Relaxed structures from a DFT study of F on O's site next to a vacancy of Si in Si2N2O (Cmc21)

They can include metastable forms and reference structures, such as a clean host or a free molecule. Learned potentials proposed many of the starting structures, and made any amorphous part.

A periodic cell (FN64O31Si63, charge -1, net moment 2 μB), relaxed in HSE06:
159
Lattice="-4.4433 -8.2584 -9.7141 4.4433 8.2584 -9.7141 13.33 2.7528 0" pbc="T T T"
N 1.957 -0.679 -17.765
N 11.369 2.082 -17.759
N 6.381 2.056 -17.747
O 8.881 1.136 -17.246
O 13.33 3.895 -17.25
Si 1.574 0.819 -16.989
Si 7.31 0.819 -16.997
Si 10.458 0.833 -16.998
Si 11.76 3.586 -16.998
N 2.466 -2.073 -15.321
N 1.961 0.67 -15.34
N 6.944 0.677 -15.323
N 10.821 0.696 -15.323
N 2.496 3.424 -15.325
N 6.391 3.427 -15.325
N 11.371 3.443 -15.33
O -0.012 -1.146 -14.94
O 8.904 -1.155 -14.845
O 4.446 1.608 -14.806
O 8.879 4.37 -14.821
Si 7.339 -0.829 -14.577
Si 10.469 -0.816 -14.578
Si 2.861 1.899 -14.558
Si 6.013 1.92 -14.568
Si 11.782 1.933 -14.586
Si 7.306 4.681 -14.582
Si 10.452 4.68 -14.571
Si 1.552 -0.829 -14.504
N 2.562 -3.556 -12.874
N 6.414 -3.43 -12.897
N 1.788 -0.686 -12.892
N 7.026 -0.68 -12.893
N 10.83 -0.67 -12.902
N 2.488 2.064 -12.894
N 6.406 2.069 -12.899
N 11.427 2.084 -12.903
N 6.933 4.826 -12.907
N 10.809 4.821 -12.897
N 15.286 7.577 -12.898
O -0.016 -4.352 -12.364
F 4.595 -1.542 -12.419
O 8.916 1.195 -12.368
O 4.443 3.891 -12.384
O 8.884 6.658 -12.373
O 13.311 4.039 -12.298
Si 1.549 0.77 -12.162
Si -1.588 -4.671 -12.141
Si 1.548 -4.684 -12.117
Si 6.098 -1.917 -12.144
Si 7.348 0.843 -12.14
Si 10.489 0.85 -12.147
Si 2.865 3.559 -12.146
Si 6.014 3.578 -12.147
Si 11.776 3.604 -12.135
Si 7.311 6.331 -12.148
Si 10.456 6.328 -12.141
N -1.965 -4.83 -10.472
N 1.936 -4.844 -10.452
N 6.969 -4.822 -10.47
N 6.405 -2.077 -10.467
N 1.923 0.71 -10.459
N 6.941 0.682 -10.474
N 10.847 0.677 -10.472
N 2.504 3.446 -10.467
N 6.397 3.432 -10.476
N 11.35 3.425 -10.469
N 6.928 6.185 -10.48
N 10.839 6.18 -10.469
N 11.371 8.928 -10.464
N 15.278 8.944 -10.469
N 2.588 -2.05 -10.22
O -0.012 -6.662 -9.952
O -0.005 -1.132 -9.962
O 8.878 4.373 -9.951
O 4.475 -3.992 -9.946
O 8.887 -1.136 -9.942
O 4.441 1.618 -9.944
O 4.444 7.101 -9.947
O 13.333 7.121 -9.939
Si -1.585 -6.336 -9.713
Si 1.56 -6.347 -9.703
Si 2.911 -3.625 -9.724
Si 6.025 -3.592 -9.715
Si 1.569 -0.798 -9.733
Si 7.313 -0.822 -9.707
Si 10.463 -0.823 -9.712
Si 2.858 1.924 -9.721
Si 6.013 1.926 -9.718
Si 11.761 1.929 -9.715
Si 7.305 4.683 -9.715
Si 10.452 4.674 -9.711
Si 6.016 7.429 -9.714
Si 11.757 7.422 -9.708
Si 14.91 7.433 -9.712
Si 16.204 10.184 -9.711
N -1.959 -6.186 -8.047
N 2.534 -3.467 -8.028
N 6.4 -3.424 -8.044
N 1.921 -0.676 -8.029
N 6.932 -0.674 -8.039
N 10.845 -0.681 -8.041
N 2.492 2.08 -8.039
N 6.404 2.075 -8.049
N 11.383 2.074 -8.039
N 6.931 4.832 -8.048
N 10.827 4.824 -8.037
N 11.373 7.57 -8.037
N 15.29 7.586 -8.04
O 0.002 -4.365 -7.526
O 4.44 -1.598 -7.514
O 8.892 1.138 -7.52
O 4.451 3.892 -7.529
O 13.323 3.918 -7.505
O 8.877 6.646 -7.504
Si -1.572 -4.687 -7.28
Si 1.575 -4.686 -7.284
Si 2.861 -1.927 -7.309
Si 6.01 -1.921 -7.284
Si 1.57 0.836 -7.285
Si 7.316 0.833 -7.283
Si 10.467 0.825 -7.283
Si 2.879 3.583 -7.288
Si 6.027 3.582 -7.287
Si 11.753 3.583 -7.281
Si 7.296 6.334 -7.264
Si 10.448 6.33 -7.276
N 2.482 -2.073 -5.627
N 6.392 -2.068 -5.612
N 1.955 0.691 -5.611
N 6.939 0.684 -5.61
N 10.843 0.674 -5.612
N 2.51 3.444 -5.612
N 6.418 3.433 -5.628
N 11.37 3.432 -5.61
N 10.846 6.188 -5.605
O -0.001 -1.131 -5.092
O 8.888 -1.139 -5.092
O 4.453 1.618 -5.085
O 8.887 4.371 -5.089
Si 1.577 -0.822 -4.868
Si 7.314 -0.826 -4.855
Si 10.467 -0.838 -4.854
Si 2.878 1.934 -4.858
Si 6.03 1.943 -4.858
Si 11.754 1.925 -4.857
Si 10.455 4.681 -4.851
Si 7.31 4.71 -4.84
N 1.958 -0.679 -3.195
N 6.934 -0.684 -3.182
N 2.491 2.079 -3.187
N 6.391 2.067 -3.174
N 11.374 2.071 -3.185
O 8.885 1.135 -2.66
O 13.337 3.889 -2.685
Si 1.579 0.825 -2.437
Si 7.312 0.821 -2.42
Si 10.461 0.821 -2.427
Si 11.767 3.574 -2.43
N 1.944 0.677 -0.764

A periodic cell (FN64O31Si63, charge -2, net moment 1 μB), relaxed in HSE06:
159
Lattice="-4.4433 -8.2584 -9.7141 4.4433 8.2584 -9.7141 13.33 2.7528 0" pbc="T T T"
N 1.96 -0.687 -17.76
N 6.379 2.047 -17.751
N 11.362 2.085 -17.759
O 8.881 1.129 -17.24
O 13.331 3.889 -17.247
Si 1.578 0.811 -16.984
Si 7.306 0.815 -17
Si 10.459 0.833 -16.993
Si 11.76 3.586 -16.996
N 2.468 -2.077 -15.294
N 1.969 0.672 -15.342
N 6.945 0.679 -15.323
N 10.825 0.698 -15.319
N 2.501 3.429 -15.327
N 6.386 3.426 -15.333
N 11.366 3.441 -15.33
O -0.009 -1.138 -14.958
O 8.912 -1.146 -14.839
O 4.445 1.612 -14.787
O 8.869 4.37 -14.84
Si 7.346 -0.826 -14.576
Si 10.48 -0.817 -14.573
Si 2.855 1.901 -14.554
Si 6.014 1.922 -14.568
Si 11.795 1.933 -14.585
Si 7.298 4.683 -14.593
Si 10.441 4.674 -14.573
Si 1.556 -0.831 -14.478
N 6.403 -3.422 -12.901
N 7.038 -0.678 -12.891
N 10.847 -0.675 -12.9
N 1.725 -0.618 -12.879
N 2.476 2.101 -12.896
N 6.417 2.073 -12.9
N 11.441 2.085 -12.9
N 6.937 4.827 -12.913
N 10.77 4.802 -12.895
N 15.288 7.595 -12.9
N 2.592 -3.574 -12.846
O 0.003 -4.397 -12.359
F 4.601 -1.494 -12.424
O 8.929 1.193 -12.364
O 4.452 3.903 -12.383
O 8.879 6.666 -12.362
O 13.278 4.122 -12.262
Si 1.617 -4.673 -12.166
Si 1.514 0.822 -12.167
Si -1.555 -4.682 -12.145
Si 6.091 -1.908 -12.148
Si 7.359 0.845 -12.139
Si 10.505 0.844 -12.147
Si 2.87 3.582 -12.147
Si 6.022 3.581 -12.146
Si 11.764 3.611 -12.128
Si 7.307 6.332 -12.147
Si 10.451 6.316 -12.139
N 1.934 -4.861 -10.459
N -1.965 -4.84 -10.476
N 6.965 -4.817 -10.472
N 6.403 -2.074 -10.47
N 1.909 0.738 -10.461
N 6.945 0.686 -10.473
N 10.855 0.67 -10.471
N 6.399 3.434 -10.474
N 11.332 3.414 -10.466
N 2.516 3.464 -10.465
N 6.917 6.181 -10.48
N 10.839 6.168 -10.467
N 11.367 8.91 -10.461
N 15.265 8.953 -10.469
N 2.598 -2.045 -10.25
O -0.003 -1.123 -9.965
O -0.017 -6.685 -9.938
O 4.473 -3.988 -9.936
O 8.887 -1.136 -9.942
O 4.442 1.623 -9.943
O 8.87 4.376 -9.942
O 4.438 7.101 -9.941
O 13.335 7.11 -9.927
Si 2.896 -3.627 -9.76
Si 1.579 -0.793 -9.77
Si -1.585 -6.343 -9.714
Si 1.559 -6.35 -9.717
Si 6.018 -3.588 -9.717
Si 7.313 -0.822 -9.708
Si 10.468 -0.832 -9.717
Si 2.858 1.934 -9.724
Si 6.015 1.93 -9.71
Si 11.763 1.925 -9.715
Si 7.297 4.686 -9.699
Si 10.446 4.668 -9.703
Si 6.013 7.426 -9.705
Si 11.755 7.414 -9.706
Si 14.91 7.439 -9.709
Si 16.197 10.189 -9.712
N 1.931 -0.674 -8.054
N -1.967 -6.188 -8.049
N 2.529 -3.471 -8.045
N 6.404 -3.423 -8.046
N 6.928 -0.676 -8.04
N 10.845 -0.684 -8.044
N 2.492 2.085 -8.041
N 6.406 2.075 -8.044
N 11.381 2.069 -8.038
N 6.926 4.831 -8.036
N 10.826 4.82 -8.033
N 11.373 7.562 -8.034
N 15.297 7.59 -8.038
O 0.001 -4.373 -7.531
O 4.438 -1.605 -7.513
O 8.888 1.129 -7.52
O 4.458 3.888 -7.522
O 13.323 3.91 -7.517
O 8.875 6.643 -7.498
Si -1.572 -4.692 -7.284
Si 1.578 -4.689 -7.3
Si 2.854 -1.934 -7.327
Si 6.008 -1.924 -7.284
Si 1.572 0.83 -7.301
Si 7.31 0.83 -7.275
Si 10.464 0.821 -7.286
Si 2.887 3.584 -7.285
Si 6.036 3.58 -7.253
Si 11.753 3.58 -7.28
Si 10.444 6.328 -7.269
Si 7.293 6.325 -7.227
N 2.471 -2.074 -5.64
N 6.392 -2.078 -5.613
N 1.941 0.687 -5.622
N 6.93 0.667 -5.608
N 10.838 0.677 -5.614
N 2.506 3.442 -5.614
N 6.424 3.419 -5.605
N 11.377 3.436 -5.608
N 10.862 6.191 -5.605
O 8.891 4.4 -5.154
O -0.01 -1.14 -5.083
O 8.892 -1.146 -5.099
O 4.438 1.602 -5.129
Si 1.569 -0.824 -4.874
Si 7.315 -0.837 -4.853
Si 10.468 -0.837 -4.856
Si 2.876 1.927 -4.866
Si 11.745 1.929 -4.856
Si 10.438 4.686 -4.86
Si 6.015 1.931 -4.843
Si 7.311 4.703 -4.736
N 1.952 -0.682 -3.2
N 6.952 -0.723 -3.179
N 6.306 1.982 -3.159
N 2.482 2.072 -3.196
N 11.355 2.08 -3.186
O 8.862 1.125 -2.66
O 13.327 3.883 -2.687
Si 1.573 0.824 -2.44
Si 7.281 0.803 -2.427
Si 10.437 0.832 -2.428
Si 11.753 3.581 -2.434
N 1.937 0.672 -0.765

A periodic cell (FN64O31Si63, charge -1, net moment 2 μB), relaxed in DD-r2SCAN (31.1% exact exchange):
159
Lattice="-4.4162 -8.2106 -9.6588 4.4162 8.2106 -9.6588 13.2486 2.7369 0" pbc="T T T"
N 1.94 -0.677 -17.663
N 11.305 2.068 -17.656
N 6.337 2.041 -17.643
O 8.828 1.131 -17.151
O 13.25 3.875 -17.155
Si 1.565 0.814 -16.892
Si 7.268 0.814 -16.899
Si 10.394 0.83 -16.901
Si 11.69 3.566 -16.901
N 1.947 0.668 -15.252
N 2.457 -2.058 -15.229
N 6.908 0.675 -15.233
N 10.75 0.694 -15.235
N 2.488 3.407 -15.237
N 6.348 3.409 -15.236
N 11.308 3.425 -15.241
O -0.011 -1.14 -14.866
O 8.849 -1.151 -14.759
O 4.42 1.596 -14.725
O 8.825 4.342 -14.742
Si 7.294 -0.825 -14.493
Si 10.405 -0.812 -14.495
Si 2.845 1.888 -14.475
Si 5.977 1.908 -14.484
Si 11.714 1.921 -14.504
Si 7.263 4.653 -14.499
Si 10.387 4.652 -14.488
Si 1.539 -0.822 -14.413
N 2.563 -3.552 -12.8
N 6.367 -3.413 -12.822
N 1.754 -0.685 -12.81
N 6.981 -0.678 -12.817
N 10.762 -0.668 -12.828
N 2.479 2.051 -12.82
N 6.363 2.056 -12.824
N 11.365 2.07 -12.829
N 6.898 4.796 -12.831
N 10.735 4.789 -12.822
N 15.189 7.532 -12.823
F 4.56 -1.536 -12.357
O -0.012 -4.322 -12.299
O 8.862 1.186 -12.302
O 4.417 3.872 -12.317
O 8.83 6.624 -12.305
O 13.228 4.031 -12.226
Si -1.575 -4.643 -12.073
Si 6.053 -1.907 -12.075
Si 1.535 0.767 -12.097
Si 7.304 0.838 -12.071
Si 10.426 0.846 -12.079
Si 2.85 3.539 -12.078
Si 5.978 3.559 -12.078
Si 11.706 3.585 -12.065
Si 7.269 6.296 -12.079
Si 10.392 6.291 -12.072
Si 1.536 -4.666 -12.044
N -1.946 -4.8 -10.412
N 1.92 -4.817 -10.389
N 6.935 -4.791 -10.409
N 6.356 -2.063 -10.407
N 1.906 0.711 -10.4
N 6.905 0.68 -10.412
N 10.777 0.675 -10.411
N 2.496 3.429 -10.406
N 6.353 3.415 -10.414
N 11.287 3.405 -10.408
N 10.769 6.145 -10.407
N 6.892 6.152 -10.419
N 11.307 8.877 -10.403
N 15.18 8.896 -10.408
N 2.584 -2.038 -10.159
O -0.012 -6.626 -9.9
O 4.451 -3.978 -9.892
O -0.002 -1.131 -9.908
O 8.832 -1.134 -9.89
O 4.415 1.606 -9.891
O 8.824 4.345 -9.897
O 4.418 7.057 -9.894
O 13.253 7.077 -9.885
Si -1.574 -6.301 -9.659
Si 2.898 -3.611 -9.665
Si 5.99 -3.573 -9.66
Si 1.56 -0.789 -9.683
Si 7.269 -0.819 -9.652
Si 10.398 -0.82 -9.658
Si 2.843 1.913 -9.667
Si 5.976 1.914 -9.662
Si 11.692 1.916 -9.66
Si 10.389 4.645 -9.655
Si 7.262 4.656 -9.658
Si 5.979 7.385 -9.658
Si 11.687 7.377 -9.652
Si 14.82 7.39 -9.657
Si 16.107 10.124 -9.656
Si 1.55 -6.315 -9.646
N -1.941 -6.152 -8
N 2.523 -3.449 -7.982
N 6.357 -3.406 -7.997
N 1.907 -0.674 -7.986
N 6.895 -0.673 -7.992
N 10.774 -0.679 -7.995
N 2.483 2.066 -7.993
N 6.361 2.061 -8.001
N 11.32 2.059 -7.992
N 6.894 4.803 -7.999
N 10.756 4.793 -7.989
N 11.309 7.523 -7.989
N 15.192 7.541 -7.993
O 0.004 -4.338 -7.487
O 4.413 -1.588 -7.474
O 8.839 1.133 -7.481
O 4.425 3.872 -7.488
O 13.244 3.896 -7.467
O 8.823 6.609 -7.463
Si 2.845 -1.915 -7.267
Si -1.56 -4.659 -7.24
Si 1.566 -4.658 -7.243
Si 5.973 -1.91 -7.242
Si 1.561 0.83 -7.247
Si 7.273 0.828 -7.241
Si 10.404 0.82 -7.242
Si 2.862 3.563 -7.247
Si 5.989 3.562 -7.245
Si 11.684 3.562 -7.241
Si 7.251 6.3 -7.221
Si 10.384 6.293 -7.234
N 2.472 -2.06 -5.594
N 6.349 -2.055 -5.578
N 1.94 0.688 -5.58
N 6.903 0.68 -5.576
N 10.773 0.672 -5.579
N 2.499 3.426 -5.579
N 6.374 3.414 -5.593
N 11.309 3.413 -5.577
N 10.775 6.153 -5.572
O 0.001 -1.128 -5.066
O 8.835 -1.135 -5.068
O 4.426 1.607 -5.061
O 8.836 4.339 -5.067
Si 1.567 -0.819 -4.84
Si 7.272 -0.824 -4.827
Si 10.403 -0.834 -4.827
Si 2.862 1.922 -4.832
Si 5.993 1.929 -4.83
Si 11.684 1.913 -4.829
Si 7.272 4.682 -4.821
Si 10.393 4.652 -4.824
N 1.941 -0.677 -3.175
N 6.899 -0.685 -3.162
N 6.347 2.05 -3.153
N 2.484 2.065 -3.168
N 11.311 2.058 -3.165
O 13.256 3.871 -2.676
O 8.831 1.131 -2.649
Si 1.569 0.822 -2.424
Si 7.269 0.814 -2.406
Si 10.397 0.817 -2.414
Si 11.697 3.554 -2.417
N 1.927 0.676 -0.759

A periodic cell (FN64O31Si63, charge -2, net moment 1 μB), relaxed in DD-r2SCAN (31.1% exact exchange):
159
Lattice="-4.4162 -8.2106 -9.6588 4.4162 8.2106 -9.6588 13.2486 2.7369 0" pbc="T T T"
N 1.948 -0.682 -17.657
N 11.302 2.075 -17.657
N 6.339 2.038 -17.649
O 13.255 3.871 -17.151
O 8.831 1.128 -17.145
Si 1.573 0.808 -16.886
Si 7.267 0.815 -16.904
Si 10.398 0.833 -16.896
Si 11.695 3.57 -16.899
N 1.957 0.671 -15.252
N 2.462 -2.061 -15.205
N 6.912 0.68 -15.234
N 10.758 0.699 -15.23
N 2.495 3.414 -15.238
N 6.347 3.412 -15.245
N 11.307 3.426 -15.24
O -0.004 -1.131 -14.878
O 8.862 -1.138 -14.753
O 8.82 4.346 -14.759
O 4.423 1.604 -14.706
Si 7.305 -0.819 -14.492
Si 10.419 -0.809 -14.489
Si 2.843 1.892 -14.471
Si 5.982 1.914 -14.486
Si 11.729 1.924 -14.502
Si 10.381 4.649 -14.49
Si 7.259 4.659 -14.509
Si 1.549 -0.828 -14.394
N 2.595 -3.556 -12.772
N 6.358 -3.401 -12.826
N 6.998 -0.673 -12.815
N 10.783 -0.669 -12.824
N 1.703 -0.613 -12.802
N 2.471 2.089 -12.82
N 6.379 2.063 -12.825
N 11.381 2.075 -12.824
N 6.904 4.802 -12.837
N 10.703 4.775 -12.82
N 15.194 7.552 -12.825
F 4.571 -1.476 -12.357
O 0.011 -4.364 -12.294
O 8.879 1.188 -12.298
O 4.429 3.885 -12.317
O 8.829 6.634 -12.295
O 13.201 4.107 -12.193
Si -1.537 -4.651 -12.075
Si 1.615 -4.639 -12.098
Si 6.048 -1.893 -12.079
Si 1.506 0.822 -12.097
Si 7.318 0.843 -12.07
Si 10.446 0.843 -12.078
Si 2.858 3.565 -12.078
Si 5.989 3.564 -12.077
Si 11.697 3.594 -12.059
Si 7.267 6.301 -12.078
Si 10.39 6.284 -12.07
N -1.942 -4.806 -10.415
N 1.921 -4.827 -10.397
N 6.934 -4.782 -10.411
N 6.359 -2.056 -10.41
N 1.896 0.742 -10.398
N 6.911 0.687 -10.412
N 10.787 0.671 -10.409
N 6.359 3.42 -10.413
N 11.273 3.4 -10.404
N 2.51 3.45 -10.404
N 10.772 6.137 -10.405
N 6.885 6.151 -10.419
N 11.307 8.864 -10.4
N 15.17 8.908 -10.408
N 2.599 -2.024 -10.182
O -0.013 -6.646 -9.885
O 4.452 -3.969 -9.88
O 0.002 -1.117 -9.91
O 8.836 -1.129 -9.89
O 4.42 1.615 -9.89
O 8.82 4.352 -9.889
O 4.414 7.06 -9.887
O 13.258 7.071 -9.874
Si -1.571 -6.304 -9.659
Si 1.552 -6.31 -9.662
Si 2.887 -3.609 -9.703
Si 5.986 -3.565 -9.661
Si 1.572 -0.779 -9.711
Si 7.272 -0.814 -9.653
Si 10.406 -0.826 -9.662
Si 2.847 1.928 -9.668
Si 5.982 1.922 -9.655
Si 11.697 1.916 -9.659
Si 11.689 7.374 -9.651
Si 14.822 7.4 -9.653
Si 16.103 10.133 -9.657
Si 10.385 4.644 -9.648
Si 7.258 4.662 -9.644
Si 5.98 7.385 -9.649
N -1.945 -6.151 -8.001
N 2.52 -3.447 -8
N 6.366 -3.401 -7.998
N 1.92 -0.667 -8.006
N 6.895 -0.671 -7.993
N 10.778 -0.679 -7.996
N 2.486 2.076 -7.993
N 6.366 2.064 -7.996
N 11.321 2.059 -7.99
N 6.894 4.804 -7.989
N 10.759 4.794 -7.985
N 11.313 7.52 -7.987
N 15.204 7.549 -7.99
O 0.006 -4.342 -7.491
O 4.415 -1.591 -7.472
O 8.838 1.128 -7.481
O 4.435 3.872 -7.482
O 13.246 3.893 -7.479
O 8.825 6.611 -7.459
Si 1.572 -4.657 -7.259
Si 2.842 -1.918 -7.284
Si 1.566 0.83 -7.258
Si -1.558 -4.661 -7.242
Si 5.976 -1.909 -7.242
Si 7.27 0.829 -7.233
Si 10.403 0.82 -7.244
Si 2.875 3.569 -7.243
Si 6.003 3.563 -7.211
Si 11.687 3.563 -7.238
Si 7.254 6.292 -7.186
Si 10.384 6.295 -7.228
N 2.465 -2.056 -5.605
N 6.353 -2.061 -5.579
N 1.928 0.689 -5.587
N 6.897 0.668 -5.574
N 10.771 0.678 -5.58
N 2.5 3.428 -5.58
N 6.384 3.403 -5.572
N 11.318 3.422 -5.574
N 10.795 6.161 -5.572
O -0.006 -1.133 -5.057
O 8.842 -1.139 -5.073
O 4.415 1.594 -5.104
O 8.842 4.375 -5.136
Si 1.563 -0.816 -4.846
Si 7.276 -0.83 -4.825
Si 10.407 -0.83 -4.828
Si 2.863 1.919 -4.838
Si 5.981 1.922 -4.816
Si 11.678 1.921 -4.828
Si 10.377 4.661 -4.833
Si 7.275 4.677 -4.709
N 1.938 -0.676 -3.179
N 6.919 -0.718 -3.158
N 2.477 2.062 -3.176
N 11.295 2.07 -3.166
N 6.265 1.972 -3.139
O 13.249 3.868 -2.677
O 8.811 1.125 -2.65
Si 1.565 0.825 -2.426
Si 7.241 0.803 -2.413
Si 10.376 0.831 -2.414
Si 11.685 3.566 -2.421
N 1.922 0.674 -0.759

A periodic cell (FN64O31Si63, charge -1, net moment 2 μB), relaxed in r2SCAN:
159
Lattice="-4.4423 -8.2515 -9.7119 4.4423 8.2515 -9.7119 13.327 2.7505 0" pbc="T T T"
N 1.945 -0.684 -17.754
N 6.367 2.051 -17.738
N 11.379 2.076 -17.75
O 8.88 1.155 -17.254
O 13.329 3.909 -17.255
Si 1.572 0.819 -16.983
Si 7.312 0.822 -16.993
Si 10.453 0.834 -16.993
Si 11.76 3.586 -16.993
N 2.486 -2.069 -15.314
N 1.946 0.67 -15.326
N 6.956 0.68 -15.315
N 10.806 0.698 -15.315
N 2.507 3.423 -15.316
N 6.378 3.428 -15.318
N 11.384 3.443 -15.321
O -0.012 -1.17 -14.947
O 8.902 -1.174 -14.851
O 4.445 1.585 -14.814
O 8.88 4.344 -14.828
Si 7.34 -0.831 -14.572
Si 10.464 -0.82 -14.573
Si 2.864 1.894 -14.553
Si 6.011 1.916 -14.564
Si 11.782 1.927 -14.582
Si 7.309 4.674 -14.577
Si 10.449 4.674 -14.566
Si 1.549 -0.844 -14.51
N 2.571 -3.543 -12.862
N 6.396 -3.431 -12.889
N 1.757 -0.687 -12.887
N 7.034 -0.684 -12.885
N 10.815 -0.675 -12.894
N 2.503 2.055 -12.884
N 6.393 2.063 -12.892
N 11.436 2.077 -12.896
N 6.946 4.817 -12.899
N 10.799 4.813 -12.89
N 15.271 7.565 -12.89
O -0.016 -4.333 -12.372
F 4.586 -1.52 -12.443
O 8.914 1.212 -12.377
O 4.443 3.906 -12.393
O 8.883 6.671 -12.383
O 13.312 4.05 -12.313
Si -1.583 -4.667 -12.136
Si 1.551 -4.661 -12.115
Si 6.084 -1.913 -12.142
Si 1.548 0.779 -12.146
Si 7.349 0.843 -12.136
Si 10.484 0.85 -12.142
Si 2.869 3.559 -12.141
Si 6.012 3.576 -12.143
Si 11.776 3.601 -12.132
Si 7.313 6.328 -12.144
Si 10.452 6.326 -12.137
N -1.953 -4.824 -10.464
N 6.978 -4.813 -10.463
N 6.383 -2.07 -10.462
N 6.953 0.685 -10.467
N 10.832 0.68 -10.464
N 2.516 3.444 -10.46
N 6.384 3.433 -10.469
N 11.366 3.425 -10.463
N 6.941 6.183 -10.472
N 10.825 6.18 -10.462
N 11.382 8.927 -10.457
N 15.264 8.94 -10.462
N 1.92 -4.832 -10.444
N 1.912 0.71 -10.449
N 2.605 -2.043 -10.244
O -0.012 -6.677 -9.961
O -0.002 -1.154 -9.974
O 8.883 -1.157 -9.953
O 4.442 1.596 -9.955
O 8.879 4.348 -9.962
O 4.443 7.076 -9.955
O 13.331 7.096 -9.95
O 4.472 -4.009 -9.949
Si -1.581 -6.335 -9.709
Si 1.558 -6.34 -9.702
Si 2.91 -3.614 -9.729
Si 6.017 -3.591 -9.712
Si 1.574 -0.813 -9.736
Si 7.312 -0.825 -9.705
Si 10.456 -0.827 -9.708
Si 2.863 1.919 -9.716
Si 6.011 1.922 -9.713
Si 11.765 1.923 -9.712
Si 7.309 4.676 -9.712
Si 10.451 4.667 -9.708
Si 6.013 7.419 -9.709
Si 11.758 7.416 -9.706
Si 14.905 7.424 -9.709
Si 16.203 10.173 -9.708
N -1.944 -6.187 -8.037
N 2.547 -3.468 -8.024
N 6.388 -3.424 -8.038
N 1.913 -0.682 -8.026
N 6.943 -0.677 -8.032
N 10.829 -0.686 -8.034
N 2.507 2.073 -8.032
N 6.391 2.07 -8.041
N 11.395 2.066 -8.033
N 6.945 4.823 -8.042
N 10.816 4.815 -8.031
N 11.385 7.56 -8.031
N 15.275 7.575 -8.033
O 0.002 -4.341 -7.534
O 4.441 -1.578 -7.523
O 8.891 1.157 -7.53
O 4.452 3.91 -7.538
O 13.324 3.93 -7.517
O 8.879 6.659 -7.517
Si -1.568 -4.681 -7.277
Si 1.573 -4.678 -7.284
Si 2.865 -1.925 -7.305
Si 6.008 -1.917 -7.281
Si 1.571 0.834 -7.285
Si 7.318 0.835 -7.279
Si 10.463 0.826 -7.281
Si 2.883 3.582 -7.284
Si 6.025 3.583 -7.28
Si 11.756 3.58 -7.279
Si 7.302 6.329 -7.263
Si 10.447 6.327 -7.274
N 2.497 -2.069 -5.62
N 6.38 -2.063 -5.605
N 1.945 0.692 -5.607
N 6.951 0.688 -5.604
N 10.83 0.677 -5.606
N 2.522 3.444 -5.606
N 6.405 3.437 -5.618
N 11.382 3.432 -5.605
N 10.833 6.186 -5.6
O 0.001 -1.151 -5.103
O 8.886 -1.158 -5.102
O 4.453 1.596 -5.094
O 8.886 4.349 -5.105
Si 1.575 -0.825 -4.865
Si 7.315 -0.826 -4.852
Si 10.462 -0.84 -4.852
Si 2.881 1.929 -4.856
Si 6.026 1.942 -4.854
Si 11.755 1.921 -4.854
Si 10.449 4.674 -4.85
Si 7.314 4.705 -4.822
N 1.944 -0.683 -3.188
N 6.944 -0.684 -3.177
N 2.501 2.072 -3.182
N 6.377 2.067 -3.167
N 11.385 2.065 -3.179
O 8.884 1.153 -2.673
O 13.332 3.906 -2.696
Si 1.574 0.827 -2.434
Si 7.313 0.827 -2.419
Si 10.456 0.823 -2.426
Si 11.765 3.574 -2.428
N 1.93 0.68 -0.758
